Relaxed surfaces of ScHf3N2 (P-3m1)

Miller indices refer to the conventional cell with roughly a = 6.5 Å, c = 5.2 Å. A slab's termination, or an adsorbate's site, needn't be the most stable one. Unless it was free, the lattice is the bulk crystal's, which may come from another functional.

A (0001) slab (12 Hf, 8 N and 4 Sc atoms, net moment 7.3 μB), relaxed in r2SCAN:
24
Lattice="6.4558 0 0 -3.2279 5.5909 0 0 0 22.7289" pbc="T T F"
Sc 3.228 1.864 7.496
Hf 0 1.903 7.578
Hf -1.58 4.639 7.578
Hf 1.58 4.639 7.578
N 0 0 8.778
N -1.612 2.796 8.766
N 1.612 2.796 8.766
N 0 5.589 8.766
Hf 1.612 0.931 10.01
Hf 4.844 0.931 10.01
Hf 3.228 3.729 10.01
Sc 0 3.727 10.077
Hf 0 1.861 12.719
Sc 3.228 1.864 12.652
Hf -1.616 4.66 12.719
Hf 1.616 4.66 12.719
N 0 0 13.95
N 3.228 0.002 13.962
N 1.616 2.794 13.962
N 4.84 2.794 13.962
Hf 1.648 0.952 15.151
Hf 4.808 0.952 15.151
Sc 0 3.727 15.233
Hf 3.228 3.688 15.151

A (0001) slab with Hf3Sc beyond the crystal's formula (36 Hf, 22 N and 12 Sc atoms, net moment 12 μB), relaxed in r2SCAN:
70
Lattice="6.4558 0 0 0 11.1817 0 0 0 27.9178" pbc="T T F"
Sc 3.228 1.854 7.513
Sc 0 7.472 7.499
Hf 0 1.953 7.603
Hf 1.588 4.639 7.57
Hf 4.867 4.639 7.57
Hf 3.228 7.487 7.564
Hf 1.691 10.21 7.595
Hf 4.765 10.21 7.595
N 0 5.602 8.746
N 1.632 2.836 8.77
N 4.824 2.836 8.77
N 3.228 5.591 8.785
N 1.627 8.342 8.761
N 4.829 8.342 8.761
N 3.228 11.177 8.785
Hf 1.642 0.947 10.027
Hf 4.814 0.947 10.027
Hf 3.228 3.726 10.024
Hf 1.613 6.524 10.018
Hf 4.843 6.524 10.018
Hf 0 9.292 10.021
Sc 0 3.729 10.071
Sc 3.228 9.314 10.057
Hf 0 1.879 12.731
Sc 3.228 1.864 12.67
Hf 1.603 4.647 12.722
Hf 4.852 4.647 12.722
Sc 0 7.455 12.666
Hf 3.228 7.463 12.709
Hf 1.626 10.249 12.716
Hf 4.829 10.249 12.716
N 0 0 13.959
N 3.228 0 13.959
N 1.613 2.792 13.965
N 4.843 2.792 13.965
N 0 5.591 13.959
N 3.228 5.591 13.959
N 1.613 8.39 13.953
N 4.843 8.39 13.953
Hf 1.626 0.933 15.201
Hf 4.829 0.933 15.201
Hf 3.228 3.718 15.209
Hf 1.603 6.535 15.196
Hf 4.852 6.535 15.196
Hf 0 9.302 15.187
Sc 3.228 9.318 15.248
Sc 0 3.727 15.252
Sc 0 7.452 17.847
Hf 0 1.89 17.897
Sc 3.228 1.868 17.861
Hf 1.613 4.658 17.9
Hf 4.843 4.658 17.9
Hf 3.228 7.456 17.894
Hf 1.642 10.235 17.891
Hf 4.814 10.235 17.891
N 3.228 0.004 19.133
N 3.228 5.59 19.133
N 1.632 8.346 19.148
N 4.824 8.346 19.148
N 1.627 2.84 19.157
N 4.829 2.84 19.157
N 0 5.58 19.171
Hf 1.691 0.972 20.323
Hf 4.765 0.972 20.323
Hf 1.588 6.543 20.348
Hf 4.867 6.543 20.348
Hf 0 9.229 20.315
Sc 0 3.71 20.419
Hf 3.228 3.694 20.354
Sc 3.228 9.328 20.405

A (0001) slab with Hf6Sc2 beyond the crystal's formula (36 Hf, 20 N and 12 Sc atoms, net moment 11.8 μB), relaxed in r2SCAN:
68
Lattice="6.4558 0 0 0 11.1817 0 0 0 27.9178" pbc="T T F"
Sc 3.228 1.8 7.542
Sc 0 7.402 7.482
Hf 0 1.791 7.619
Hf 1.602 4.67 7.603
Hf 4.854 4.67 7.603
Hf 3.228 7.423 7.564
Hf 1.644 10.228 7.581
Hf 4.812 10.228 7.581
N 1.615 8.356 8.743
N 4.841 8.356 8.743
N 0 5.607 8.763
N 3.228 5.612 8.81
N 0 11.068 8.799
N 3.228 11.084 8.794
Hf 1.622 0.845 10.039
Hf 4.834 0.845 10.039
Hf 1.608 6.484 10.01
Hf 4.847 6.484 10.01
Hf 0 9.269 10.014
Sc 0 3.723 10.086
Hf 3.228 3.732 10.093
Sc 3.228 9.269 10.06
Hf 0 1.888 12.721
Sc 3.228 1.87 12.684
Hf 1.605 4.649 12.721
Hf 4.85 4.649 12.721
Sc 0 7.443 12.676
Hf 3.228 7.444 12.704
Hf 1.621 10.248 12.705
Hf 4.834 10.248 12.705
N 1.613 8.395 13.934
N 4.843 8.395 13.934
N 0 0 13.959
N 3.228 0 13.959
N 1.613 2.787 13.983
N 4.843 2.787 13.983
N 0 5.591 13.959
N 3.228 5.591 13.959
Hf 1.621 0.933 15.213
Hf 4.834 0.933 15.213
Sc 0 3.738 15.242
Hf 3.228 3.737 15.214
Hf 1.605 6.533 15.197
Hf 4.85 6.533 15.197
Hf 0 9.293 15.197
Sc 3.228 9.311 15.234
Hf 3.228 7.45 17.825
Sc 0 7.459 17.832
Hf 0 1.912 17.904
Sc 3.228 1.912 17.858
Hf 1.608 4.698 17.908
Hf 4.847 4.698 17.908
Hf 1.622 10.336 17.879
Hf 4.834 10.336 17.879
N 0 0.114 19.119
N 3.228 0.098 19.124
N 3.228 5.57 19.108
N 1.615 2.825 19.175
N 4.841 2.825 19.175
N 0 5.574 19.155
Hf 1.644 0.954 20.337
Hf 4.812 0.954 20.337
Hf 1.602 6.512 20.315
Hf 4.854 6.512 20.315
Hf 0 9.39 20.298
Sc 0 3.78 20.436
Hf 3.228 3.759 20.354
Sc 3.228 9.382 20.376
